Relaxed structures from a DFT study of an adlayer of RuCp on Ru(10-15)

They can include metastable forms and reference structures, such as a clean host or a free molecule. Learned potentials proposed many of the starting structures, and made any amorphous part.

A slab (C15H15Ru83), relaxed in rev-vdW-DF2 with the first 40 atoms held:
113
Lattice="12.5651 0 0 -1.1695 10.7792 0 0 0 27.5" pbc="T T F"
Ru 6.883 0.747 6
Ru 6.591 3.442 6
Ru 6.299 6.136 6
Ru 6.006 8.831 6
Ru 0.308 0.034 6.134
Ru 0.016 2.728 6.134
Ru -0.276 5.423 6.134
Ru -0.569 8.118 6.134
Ru 4.544 1.856 6.803
Ru 4.252 4.551 6.803
Ru 3.96 7.246 6.803
Ru 3.667 9.941 6.803
Ru 10.535 1.143 6.937
Ru 10.242 3.838 6.937
Ru 9.95 6.533 6.937
Ru 9.657 9.227 6.937
Ru 2.498 0.271 7.607
Ru 2.205 2.966 7.607
Ru 1.913 5.661 7.607
Ru 1.621 8.355 7.607
Ru 8.196 2.252 7.741
Ru 7.903 4.947 7.741
Ru 7.611 7.642 7.741
Ru 7.318 10.337 7.741
Ru 0.159 1.381 8.41
Ru -0.134 4.075 8.41
Ru -0.426 6.77 8.41
Ru -0.718 9.465 8.41
Ru 6.149 0.667 8.544
Ru 5.857 3.362 8.544
Ru 5.564 6.057 8.544
Ru 5.272 8.752 8.544
Ru 10.385 2.49 9.214
Ru 10.092 5.185 9.214
Ru 9.8 7.88 9.214
Ru 9.508 10.574 9.214
Ru 3.81 1.777 9.348
Ru 3.518 4.471 9.348
Ru 3.225 7.166 9.348
Ru 2.933 9.861 9.348
Ru 8.335 0.904 10.026
Ru 8.052 3.599 10.005
Ru 7.756 6.294 10.013
Ru 7.465 8.995 10.004
Ru 1.761 0.19 10.126
Ru 1.475 2.884 10.128
Ru 1.182 5.581 10.125
Ru 0.887 8.268 10.123
Ru 5.994 2.012 10.817
Ru 5.712 4.714 10.799
Ru 5.416 7.401 10.798
Ru 5.12 10.1 10.815
Ru 11.978 1.296 10.931
Ru 11.387 6.689 10.935
Ru 11.682 3.994 10.954
Ru 11.097 9.384 10.954
Ru 3.954 0.432 11.609
Ru 3.629 3.128 11.642
Ru 3.334 5.818 11.638
Ru 3.045 8.497 11.643
Ru 9.63 2.447 11.74
Ru 9.047 7.837 11.73
Ru 9.333 5.067 11.753
Ru 8.741 10.46 11.769
Ru 1.334 4.226 12.335
Ru 0.968 6.927 12.338
Ru 1.55 1.585 12.386
Ru 0.73 9.571 12.376
Ru 7.264 3.539 12.477
Ru 6.947 6.203 12.532
Ru 6.677 8.899 12.473
Ru 7.54 0.814 12.551
Ru 11.87 2.648 13.09
Ru 11.557 5.352 13.098
Ru 11.282 8.025 13.102
Ru 10.945 10.739 13.103
Ru 5.012 4.631 13.229
Ru 4.718 7.337 13.228
Ru 5.272 1.932 13.254
Ru 4.406 10.033 13.252
Ru 9.249 6.418 13.934
Ru 3.217 0.328 14.04
Ru 9.88 1.084 13.962
H 8.208 8.925 15.059
H 7.68 2.528 15.364
H 10.125 3.688 15.359
C 8.591 7.972 15.414
C 8.624 2.037 15.588
C 9.91 2.651 15.596
H 6.746 6.705 15.567
H 10.806 8.366 15.641
C 7.826 6.792 15.657
C 9.971 7.659 15.655
H -0.387 10.7 15.719
C 1.852 0.097 15.813
H 2.007 2.348 15.838
H 1.531 8.79 15.805
C 8.796 0.646 15.899
C 2.494 1.377 15.881
C 10.876 1.645 15.924
C 1.693 9.863 15.862
C 3.902 1.154 16.017
C 8.721 5.746 16.04
C 10.048 6.275 16.037
C 2.961 10.517 16.003
H 6.83 10.689 15.969
C 10.185 0.411 16.129
H 11.942 1.813 16.055
H 4.661 1.927 16.133
H 3.924 10.02 16.113
H 8.429 4.736 16.309
H 10.957 5.748 16.32
H 9.464 10.252 16.441

A slab (C15H15Ru83), relaxed in rev-vdW-DF2 with the first 40 atoms held:
113
Lattice="12.5651 0 0 -1.1695 10.7792 0 0 0 27.5" pbc="T T F"
Ru 6.883 0.747 6
Ru 6.591 3.442 6
Ru 6.299 6.136 6
Ru 6.006 8.831 6
Ru 0.308 0.034 6.134
Ru 0.016 2.728 6.134
Ru -0.276 5.423 6.134
Ru -0.569 8.118 6.134
Ru 4.544 1.856 6.803
Ru 4.252 4.551 6.803
Ru 3.96 7.246 6.803
Ru 3.667 9.941 6.803
Ru 10.535 1.143 6.937
Ru 10.242 3.838 6.937
Ru 9.95 6.533 6.937
Ru 9.657 9.227 6.937
Ru 2.498 0.271 7.607
Ru 2.205 2.966 7.607
Ru 1.913 5.661 7.607
Ru 1.621 8.355 7.607
Ru 8.196 2.252 7.741
Ru 7.903 4.947 7.741
Ru 7.611 7.642 7.741
Ru 7.318 10.337 7.741
Ru 0.159 1.381 8.41
Ru -0.134 4.075 8.41
Ru -0.426 6.77 8.41
Ru -0.718 9.465 8.41
Ru 6.149 0.667 8.544
Ru 5.857 3.362 8.544
Ru 5.564 6.057 8.544
Ru 5.272 8.752 8.544
Ru 10.385 2.49 9.214
Ru 10.092 5.185 9.214
Ru 9.8 7.88 9.214
Ru 9.508 10.574 9.214
Ru 3.81 1.777 9.348
Ru 3.518 4.471 9.348
Ru 3.225 7.166 9.348
Ru 2.933 9.861 9.348
Ru 8.344 0.904 10.014
Ru 8.047 3.601 10.005
Ru 7.761 6.296 10.014
Ru 7.455 8.987 10.016
Ru 1.767 0.195 10.126
Ru 1.474 2.881 10.122
Ru 1.184 5.579 10.133
Ru 0.882 8.271 10.122
Ru 6 2.006 10.798
Ru 5.711 4.716 10.798
Ru 5.407 7.39 10.813
Ru 5.115 10.109 10.812
Ru 11.974 1.297 10.934
Ru 11.391 6.691 10.936
Ru 11.097 9.387 10.946
Ru 11.684 3.998 10.954
Ru 3.921 0.439 11.63
Ru 3.335 5.809 11.631
Ru 3.078 8.511 11.616
Ru 9.633 2.448 11.735
Ru 3.63 3.118 11.657
Ru 9.041 7.828 11.745
Ru 9.332 5.068 11.764
Ru 8.743 10.456 11.756
Ru 1.555 1.517 12.338
Ru 1.333 4.23 12.337
Ru 0.976 6.87 12.39
Ru 0.725 9.653 12.374
Ru 7.572 0.83 12.52
Ru 7.229 3.517 12.481
Ru 7 6.188 12.517
Ru 6.64 8.904 12.49
Ru 11.868 2.646 13.098
Ru 11.562 5.354 13.099
Ru 11.256 8.043 13.099
Ru 10.977 10.746 13.095
Ru 5.309 1.937 13.227
Ru 5.013 4.641 13.226
Ru 4.688 7.327 13.253
Ru 4.409 10.01 13.253
Ru 9.866 1.055 13.939
Ru 9.305 6.45 13.963
Ru 2.343 8.46 14.047
H 8.434 3.344 15.095
H 7.482 8.445 15.173
C 9.004 2.481 15.431
C 8.224 7.712 15.483
H 10.127 8.901 15.506
C 10.423 2.428 15.629
H 11.112 3.274 15.563
C 9.627 7.94 15.635
H 7.42 0.91 15.656
C 8.471 1.184 15.711
H 6.988 5.857 15.766
C 7.964 6.335 15.786
H -0.065 8.492 15.806
H 1.542 10.665 15.841
H 1.509 6.273 15.869
C 1.847 7.306 15.905
C 1.019 8.475 15.863
C 1.865 9.629 15.885
C 10.759 1.087 16.02
C 10.231 6.698 16.024
C 3.209 7.737 15.994
C 3.222 9.172 15.98
C 9.552 0.327 16.081
C 9.201 5.718 16.137
H 4.08 7.087 16.081
H 4.106 9.804 16.073
H 11.283 6.537 16.247
H 11.757 0.735 16.271
H 8.297 10.071 16.387
H 9.337 4.696 16.47

A slab (C15H15Ru83), relaxed in rev-vdW-DF2 with the first 40 atoms held:
113
Lattice="12.5651 0 0 -1.1695 10.7792 0 0 0 27.5" pbc="T T F"
Ru 6.883 0.747 6
Ru 6.591 3.442 6
Ru 6.299 6.136 6
Ru 6.006 8.831 6
Ru 0.308 0.034 6.134
Ru 0.016 2.728 6.134
Ru -0.276 5.423 6.134
Ru -0.569 8.118 6.134
Ru 4.544 1.856 6.803
Ru 4.252 4.551 6.803
Ru 3.96 7.246 6.803
Ru 3.667 9.941 6.803
Ru 10.535 1.143 6.937
Ru 10.242 3.838 6.937
Ru 9.95 6.533 6.937
Ru 9.657 9.227 6.937
Ru 2.498 0.271 7.607
Ru 2.205 2.966 7.607
Ru 1.913 5.661 7.607
Ru 1.621 8.355 7.607
Ru 8.196 2.252 7.741
Ru 7.903 4.947 7.741
Ru 7.611 7.642 7.741
Ru 7.318 10.337 7.741
Ru 0.159 1.381 8.41
Ru -0.134 4.075 8.41
Ru -0.426 6.77 8.41
Ru -0.718 9.465 8.41
Ru 6.149 0.667 8.544
Ru 5.857 3.362 8.544
Ru 5.564 6.057 8.544
Ru 5.272 8.752 8.544
Ru 10.385 2.49 9.214
Ru 10.092 5.185 9.214
Ru 9.8 7.88 9.214
Ru 9.508 10.574 9.214
Ru 3.81 1.777 9.348
Ru 3.518 4.471 9.348
Ru 3.225 7.166 9.348
Ru 2.933 9.861 9.348
Ru 8.344 0.904 10.005
Ru 8.049 3.6 10.013
Ru 7.757 6.3 10.004
Ru 7.458 8.989 10.026
Ru 1.768 0.189 10.128
Ru 1.474 2.886 10.125
Ru 1.18 5.573 10.123
Ru 0.884 8.275 10.126
Ru 6.005 2.019 10.799
Ru 5.708 4.706 10.798
Ru 5.413 7.405 10.815
Ru 5.117 10.096 10.817
Ru 11.68 3.995 10.935
Ru 11.101 9.381 10.931
Ru 11.974 1.3 10.953
Ru 11.39 6.689 10.954
Ru 3.922 0.434 11.642
Ru 3.627 3.124 11.638
Ru 3.337 5.802 11.643
Ru 3.077 8.517 11.609
Ru 9.34 5.143 11.73
Ru 8.753 10.532 11.739
Ru 9.626 2.373 11.753
Ru 9.033 7.766 11.77
Ru 1.627 1.531 12.335
Ru 1.261 4.232 12.338
Ru 1.022 6.876 12.377
Ru 0.673 9.67 12.386
Ru 7.556 0.844 12.477
Ru 7.239 3.508 12.533
Ru 6.969 6.204 12.473
Ru 6.663 8.898 12.551
Ru 11.85 2.657 13.098
Ru 11.575 5.332 13.102
Ru 11.237 8.045 13.103
Ru 10.993 10.733 13.09
Ru 5.304 1.937 13.229
Ru 5.01 4.643 13.228
Ru 4.698 7.339 13.252
Ru 4.395 10.017 13.254
Ru 9.541 3.723 13.933
Ru 2.34 8.411 14.04
Ru 9.003 9.172 13.963
H 8.47 6.222 15.054
H 6.828 10.67 15.348
H 10.471 0.993 15.368
C 8.872 5.276 15.409
H 7.05 3.98 15.585
C 10.259 4.988 15.638
H 11.082 5.71 15.615
C 7.759 10.156 15.58
C 9.059 10.739 15.599
C 8.128 4.086 15.666
H -0.087 7.983 15.724
H 1.856 6.099 15.821
C 0.98 8.174 15.816
H 1.105 10.427 15.826
C 2.003 7.175 15.87
C 7.894 8.761 15.892
C 1.605 9.463 15.876
C 9.998 9.709 15.934
C 9.044 3.057 16.049
C 10.363 3.607 16.029
C 3.263 7.846 16.006
H 7.079 8.044 15.955
C 3.016 9.259 16.012
H 4.233 7.362 16.119
C 9.276 8.492 16.134
H 11.067 9.851 16.073
H 3.765 10.043 16.122
H 8.771 2.044 16.328
H 11.282 3.097 16.306
H 9.698 7.544 16.449

A slab (C20H20Ru84), relaxed in rev-vdW-DF2 with the first 40 atoms held:
124
Lattice="12.5651 0 0 -1.1695 10.7792 0 0 0 27.5" pbc="T T F"
Ru 6.883 0.747 6
Ru 6.591 3.442 6
Ru 6.299 6.136 6
Ru 6.006 8.831 6
Ru 0.308 0.034 6.134
Ru 0.016 2.728 6.134
Ru -0.276 5.423 6.134
Ru -0.569 8.118 6.134
Ru 4.544 1.856 6.803
Ru 4.252 4.551 6.803
Ru 3.96 7.246 6.803
Ru 3.667 9.941 6.803
Ru 10.535 1.143 6.937
Ru 10.242 3.838 6.937
Ru 9.95 6.533 6.937
Ru 9.657 9.227 6.937
Ru 2.498 0.271 7.607
Ru 2.205 2.966 7.607
Ru 1.913 5.661 7.607
Ru 1.621 8.355 7.607
Ru 8.196 2.252 7.741
Ru 7.903 4.947 7.741
Ru 7.611 7.642 7.741
Ru 7.318 10.337 7.741
Ru 0.159 1.381 8.41
Ru -0.134 4.075 8.41
Ru -0.426 6.77 8.41
Ru -0.718 9.465 8.41
Ru 6.149 0.667 8.544
Ru 5.857 3.362 8.544
Ru 5.564 6.057 8.544
Ru 5.272 8.752 8.544
Ru 10.385 2.49 9.214
Ru 10.092 5.185 9.214
Ru 9.8 7.88 9.214
Ru 9.508 10.574 9.214
Ru 3.81 1.777 9.348
Ru 3.518 4.471 9.348
Ru 3.225 7.166 9.348
Ru 2.933 9.861 9.348
Ru 8.347 0.907 10.012
Ru 8.043 3.596 10.015
Ru 7.761 6.295 10.012
Ru 7.458 8.988 10.015
Ru 1.766 0.2 10.136
Ru 1.472 2.883 10.127
Ru 1.179 5.592 10.136
Ru 0.887 8.274 10.128
Ru 5.994 1.999 10.809
Ru 5.697 4.719 10.81
Ru 5.405 7.39 10.806
Ru 5.118 10.112 10.808
Ru 11.973 1.303 10.928
Ru 11.389 6.692 10.931
Ru 11.098 9.385 10.948
Ru 11.682 4 10.952
Ru 3.914 0.425 11.623
Ru 3.663 3.122 11.622
Ru 3.328 5.816 11.619
Ru 3.077 8.511 11.625
Ru 9.339 5.073 11.743
Ru 8.753 10.467 11.744
Ru 9.612 2.436 11.77
Ru 9.024 7.829 11.763
Ru 1.561 1.472 12.403
Ru 1.306 4.271 12.364
Ru 0.976 6.876 12.404
Ru 0.729 9.652 12.375
Ru 7.616 0.829 12.507
Ru 7.216 3.501 12.495
Ru 7.021 6.216 12.498
Ru 6.636 8.889 12.495
Ru 11.824 2.646 13.101
Ru 11.569 5.359 13.096
Ru 11.234 8.032 13.102
Ru 10.99 10.738 13.086
Ru 5.277 1.931 13.247
Ru 4.982 4.62 13.249
Ru 4.689 7.317 13.241
Ru 4.409 10.017 13.241
Ru 9.92 1.08 13.982
Ru 9.292 6.486 13.965
Ru 2.917 3.025 14.06
Ru 2.383 8.455 14.078
H 8.591 3.861 15.101
H 2.008 5.503 15.238
H 7.023 9.816 15.282
H 3.505 0.231 15.426
H 9.698 9.436 15.441
C 8.805 4.868 15.45
H 6.779 5.836 15.469
H 0.375 3.373 15.618
C 2.311 4.517 15.573
C 7.852 5.918 15.623
H 0.059 9.547 15.597
C 9.174 10.368 15.638
C 7.763 10.565 15.558
C 2.268 9.961 15.692
C 1.454 3.383 15.756
H 11.036 4.834 15.782
C 10.101 5.395 15.762
C 1.069 9.181 15.772
C 8.658 1.161 15.861
H 7.672 1.619 15.876
C 3.653 4.104 15.875
H 4.536 4.746 15.907
C 10.94 0.841 16
C 8.552 7.097 16.025
C 3.375 9.097 15.982
C 2.261 2.267 16.119
C 9.943 6.778 16.11
C 1.437 7.835 16.069
H 4.418 9.4 16.069
H 12 1.013 16.172
C 9.899 1.805 16.156
C 3.621 2.706 16.192
H 0.751 7 16.179
C 2.861 7.778 16.195
H 1.9 1.266 16.33
H 8.097 8.053 16.259
H 10.738 7.448 16.432
H 4.479 2.099 16.474
H 10.027 2.832 16.478
H 3.448 6.901 16.452

A slab (C20H20Ru84), relaxed in rev-vdW-DF2 with the first 40 atoms held:
124
Lattice="12.5651 0 0 -1.1695 10.7792 0 0 0 27.5" pbc="T T F"
Ru 6.883 0.747 6
Ru 6.591 3.442 6
Ru 6.299 6.136 6
Ru 6.006 8.831 6
Ru 0.308 0.034 6.134
Ru 0.016 2.728 6.134
Ru -0.276 5.423 6.134
Ru -0.569 8.118 6.134
Ru 4.544 1.856 6.803
Ru 4.252 4.551 6.803
Ru 3.96 7.246 6.803
Ru 3.667 9.941 6.803
Ru 10.535 1.143 6.937
Ru 10.242 3.838 6.937
Ru 9.95 6.533 6.937
Ru 9.657 9.227 6.937
Ru 2.498 0.271 7.607
Ru 2.205 2.966 7.607
Ru 1.913 5.661 7.607
Ru 1.621 8.355 7.607
Ru 8.196 2.252 7.741
Ru 7.903 4.947 7.741
Ru 7.611 7.642 7.741
Ru 7.318 10.337 7.741
Ru 0.159 1.381 8.41
Ru -0.134 4.075 8.41
Ru -0.426 6.77 8.41
Ru -0.718 9.465 8.41
Ru 6.149 0.667 8.544
Ru 5.857 3.362 8.544
Ru 5.564 6.057 8.544
Ru 5.272 8.752 8.544
Ru 10.385 2.49 9.214
Ru 10.092 5.185 9.214
Ru 9.8 7.88 9.214
Ru 9.508 10.574 9.214
Ru 3.81 1.777 9.348
Ru 3.518 4.471 9.348
Ru 3.225 7.166 9.348
Ru 2.933 9.861 9.348
Ru 8.347 0.907 10.012
Ru 8.043 3.597 10.015
Ru 7.762 6.295 10.012
Ru 7.458 8.988 10.015
Ru 1.766 0.199 10.136
Ru 1.472 2.883 10.127
Ru 1.179 5.592 10.136
Ru 0.887 8.274 10.128
Ru 5.995 1.999 10.809
Ru 5.697 4.719 10.809
Ru 5.406 7.39 10.806
Ru 5.118 10.112 10.808
Ru 11.973 1.303 10.927
Ru 11.389 6.693 10.931
Ru 11.098 9.385 10.948
Ru 11.682 4 10.952
Ru 3.914 0.425 11.622
Ru 3.664 3.122 11.621
Ru 3.328 5.816 11.619
Ru 3.076 8.511 11.627
Ru 9.339 5.074 11.743
Ru 8.753 10.468 11.745
Ru 9.612 2.436 11.771
Ru 9.024 7.829 11.763
Ru 1.562 1.472 12.402
Ru 1.307 4.27 12.363
Ru 0.976 6.88 12.402
Ru 0.731 9.649 12.375
Ru 7.618 0.829 12.507
Ru 7.216 3.501 12.496
Ru 7.023 6.215 12.497
Ru 6.636 8.889 12.495
Ru 11.825 2.647 13.101
Ru 11.57 5.359 13.095
Ru 11.234 8.032 13.101
Ru 10.99 10.737 13.085
Ru 5.277 1.93 13.247
Ru 4.981 4.623 13.249
Ru 4.688 7.314 13.242
Ru 4.408 10.022 13.24
Ru 9.922 1.081 13.982
Ru 9.296 6.485 13.965
Ru 2.917 3.022 14.06
Ru 2.393 8.456 14.084
H 8.609 3.859 15.103
H 1.946 5.48 15.238
H 7.007 9.837 15.287
H 9.679 9.428 15.436
H 3.6 0.218 15.473
C 8.813 4.868 15.453
H 6.78 5.819 15.46
H 0.354 3.319 15.598
C 2.269 4.499 15.571
C 7.852 5.911 15.618
H 0.091 9.626 15.573
C 9.165 10.365 15.637
C 7.756 10.578 15.561
C 1.433 3.348 15.743
C 2.313 9.947 15.717
H 11.042 4.851 15.797
C 10.104 5.405 15.771
C 1.081 9.216 15.763
C 8.667 1.177 15.864
H 7.686 1.647 15.881
C 3.616 4.111 15.883
H 4.486 4.77 15.921
C 10.946 0.831 15.998
C 8.541 7.096 16.02
C 1.387 7.852 16.047
C 3.378 9.032 16.013
C 2.26 2.246 16.109
C 9.934 6.788 16.114
H 0.666 7.042 16.127
H 4.432 9.284 16.119
H 12.008 0.993 16.168
C 9.915 1.807 16.156
C 3.61 2.712 16.195
C 2.805 7.734 16.198
H 8.078 8.05 16.247
H 1.917 1.236 16.314
H 10.721 7.466 16.438
H 4.478 2.123 16.483
H 10.056 2.833 16.477
H 3.349 6.831 16.458

A slab (C20H20Ru84), relaxed in rev-vdW-DF2 with the first 40 atoms held:
124
Lattice="12.5651 0 0 -1.1695 10.7792 0 0 0 27.5" pbc="T T F"
Ru 6.883 0.747 6
Ru 6.591 3.442 6
Ru 6.299 6.136 6
Ru 6.006 8.831 6
Ru 0.308 0.034 6.134
Ru 0.016 2.728 6.134
Ru -0.276 5.423 6.134
Ru -0.569 8.118 6.134
Ru 4.544 1.856 6.803
Ru 4.252 4.551 6.803
Ru 3.96 7.246 6.803
Ru 3.667 9.941 6.803
Ru 10.535 1.143 6.937
Ru 10.242 3.838 6.937
Ru 9.95 6.533 6.937
Ru 9.657 9.227 6.937
Ru 2.498 0.271 7.607
Ru 2.205 2.966 7.607
Ru 1.913 5.661 7.607
Ru 1.621 8.355 7.607
Ru 8.196 2.252 7.741
Ru 7.903 4.947 7.741
Ru 7.611 7.642 7.741
Ru 7.318 10.337 7.741
Ru 0.159 1.381 8.41
Ru -0.134 4.075 8.41
Ru -0.426 6.77 8.41
Ru -0.718 9.465 8.41
Ru 6.149 0.667 8.544
Ru 5.857 3.362 8.544
Ru 5.564 6.057 8.544
Ru 5.272 8.752 8.544
Ru 10.385 2.49 9.214
Ru 10.092 5.185 9.214
Ru 9.8 7.88 9.214
Ru 9.508 10.574 9.214
Ru 3.81 1.777 9.348
Ru 3.518 4.471 9.348
Ru 3.225 7.166 9.348
Ru 2.933 9.861 9.348
Ru 8.347 0.907 10.012
Ru 8.042 3.597 10.015
Ru 7.761 6.295 10.012
Ru 7.458 8.988 10.015
Ru 1.765 0.198 10.137
Ru 1.472 2.884 10.127
Ru 1.179 5.592 10.137
Ru 0.887 8.274 10.129
Ru 5.994 1.999 10.809
Ru 5.697 4.72 10.81
Ru 5.406 7.39 10.806
Ru 5.118 10.112 10.807
Ru 11.973 1.303 10.928
Ru 11.389 6.692 10.931
Ru 11.098 9.385 10.948
Ru 11.682 4 10.952
Ru 3.913 0.425 11.621
Ru 3.663 3.122 11.62
Ru 3.327 5.816 11.618
Ru 3.077 8.511 11.626
Ru 9.338 5.074 11.743
Ru 8.753 10.468 11.745
Ru 9.611 2.436 11.772
Ru 9.023 7.828 11.763
Ru 1.561 1.471 12.4
Ru 1.306 4.27 12.364
Ru 0.977 6.88 12.403
Ru 0.732 9.648 12.377
Ru 7.617 0.829 12.506
Ru 7.214 3.502 12.496
Ru 7.023 6.215 12.497
Ru 6.635 8.89 12.495
Ru 11.823 2.645 13.101
Ru 11.569 5.359 13.095
Ru 11.231 8.032 13.101
Ru 10.99 10.736 13.086
Ru 5.275 1.932 13.247
Ru 4.977 4.625 13.249
Ru 4.689 7.316 13.242
Ru 4.405 10.026 13.238
Ru 9.921 1.077 13.983
Ru 9.292 6.485 13.965
Ru 2.912 3.016 14.058
Ru 2.401 8.447 14.086
H 8.597 3.854 15.093
H 1.803 5.42 15.259
H 7.016 9.808 15.269
C 8.804 4.861 15.446
H 9.691 9.429 15.442
H 3.774 0.193 15.527
H 6.773 5.817 15.46
H 0.173 9.767 15.549
H 0.337 3.175 15.604
C 2.184 4.455 15.578
C 7.846 5.906 15.617
C 9.165 10.36 15.639
C 7.755 10.557 15.551
C 1.413 3.26 15.744
C 2.41 9.926 15.742
H 11.034 4.834 15.788
C 10.097 5.393 15.764
C 1.127 9.286 15.754
C 8.648 1.151 15.856
H 7.662 1.61 15.867
C 3.551 4.139 15.883
H 4.386 4.842 15.913
C 10.928 0.83 16.008
C 8.539 7.087 16.023
C 1.329 7.9 16.026
C 3.399 8.933 16.04
C 2.299 2.202 16.101
C 9.931 6.774 16.115
H 0.551 7.143 16.081
H 11.987 1 16.192
C 9.887 1.794 16.16
C 3.621 2.741 16.189
C 2.731 7.679 16.2
H 4.466 9.109 16.161
H 2.01 1.176 16.303
H 8.079 8.041 16.256
H 10.718 7.449 16.442
H 4.521 2.2 16.474
H 10.013 2.821 16.486
H 3.205 6.739 16.462

A slab (C20H20Ru84), relaxed in rev-vdW-DF2 with the first 40 atoms held:
124
Lattice="12.5651 0 0 -1.1695 10.7792 0 0 0 27.5" pbc="T T F"
Ru 6.883 0.747 6
Ru 6.591 3.442 6
Ru 6.299 6.136 6
Ru 6.006 8.831 6
Ru 0.308 0.034 6.134
Ru 0.016 2.728 6.134
Ru -0.276 5.423 6.134
Ru -0.569 8.118 6.134
Ru 4.544 1.856 6.803
Ru 4.252 4.551 6.803
Ru 3.96 7.246 6.803
Ru 3.667 9.941 6.803
Ru 10.535 1.143 6.937
Ru 10.242 3.838 6.937
Ru 9.95 6.533 6.937
Ru 9.657 9.227 6.937
Ru 2.498 0.271 7.607
Ru 2.205 2.966 7.607
Ru 1.913 5.661 7.607
Ru 1.621 8.355 7.607
Ru 8.196 2.252 7.741
Ru 7.903 4.947 7.741
Ru 7.611 7.642 7.741
Ru 7.318 10.337 7.741
Ru 0.159 1.381 8.41
Ru -0.134 4.075 8.41
Ru -0.426 6.77 8.41
Ru -0.718 9.465 8.41
Ru 6.149 0.667 8.544
Ru 5.857 3.362 8.544
Ru 5.564 6.057 8.544
Ru 5.272 8.752 8.544
Ru 10.385 2.49 9.214
Ru 10.092 5.185 9.214
Ru 9.8 7.88 9.214
Ru 9.508 10.574 9.214
Ru 3.81 1.777 9.348
Ru 3.518 4.471 9.348
Ru 3.225 7.166 9.348
Ru 2.933 9.861 9.348
Ru 8.345 0.905 10.013
Ru 8.042 3.599 10.015
Ru 7.762 6.296 10.013
Ru 7.457 8.987 10.016
Ru 1.768 0.199 10.138
Ru 1.468 2.88 10.126
Ru 1.185 5.586 10.139
Ru 0.884 8.267 10.125
Ru 5.989 2.001 10.805
Ru 5.704 4.722 10.807
Ru 5.409 7.39 10.81
Ru 5.115 10.108 10.81
Ru 11.974 1.3 10.932
Ru 11.68 4 10.95
Ru 11.389 6.689 10.929
Ru 11.095 9.394 10.949
Ru 3.916 0.431 11.62
Ru 3.656 3.123 11.627
Ru 3.331 5.821 11.624
Ru 3.075 8.513 11.624
Ru 9.626 2.44 11.745
Ru 9.326 5.074 11.765
Ru 9.042 7.826 11.75
Ru 8.741 10.459 11.759
Ru 1.558 1.483 12.405
Ru 1.311 4.25 12.37
Ru 0.975 6.86 12.406
Ru 0.724 9.646 12.36
Ru 7.605 0.818 12.499
Ru 7.218 3.511 12.491
Ru 7.031 6.21 12.509
Ru 6.636 8.901 12.497
Ru 11.835 2.645 13.104
Ru 11.556 5.355 13.095
Ru 11.261 8.043 13.095
Ru 10.971 10.751 13.097
Ru 5.27 1.933 13.241
Ru 4.999 4.631 13.24
Ru 4.691 7.322 13.247
Ru 4.405 10.013 13.249
Ru 9.872 1.051 13.958
Ru 9.328 6.467 13.976
Ru 2.971 3.084 14.084
Ru 2.341 8.436 14.064
H 8.593 3.422 15.123
H 2.724 0.179 15.222
H 7.232 8.081 15.319
H 2.908 5.657 15.402
H 7.281 1.09 15.477
C 9.035 2.489 15.462
H 9.781 8.989 15.505
C 8.347 1.248 15.626
H 0.641 4.203 15.574
C 8.11 7.493 15.58
H -0.161 8.923 15.646
C 1.821 9.964 15.566
C 2.844 4.61 15.679
C 9.454 7.965 15.672
C 10.418 2.269 15.769
H 11.197 3.031 15.795
C 1.646 3.83 15.761
C 0.918 8.873 15.771
H 7.24 5.441 15.862
C 8.115 6.086 15.857
C 3.148 9.497 15.857
H 4.058 10.102 15.878
C 9.299 0.256 16.018
C 3.95 3.749 15.985
C 10.287 6.848 16.005
C 10.58 0.884 16.106
C 2.011 2.487 16.074
H 4.994 4.048 16.072
C 9.457 5.695 16.14
C 1.679 7.724 16.136
H 1.325 1.651 16.185
C 3.435 2.433 16.212
H 11.36 6.876 16.176
C 3.058 8.104 16.189
H 7.905 10 16.245
H 11.507 0.41 16.419
H 9.79 4.709 16.443
H 1.28 6.738 16.355
H 4.02 1.56 16.486
H 3.892 7.463 16.467
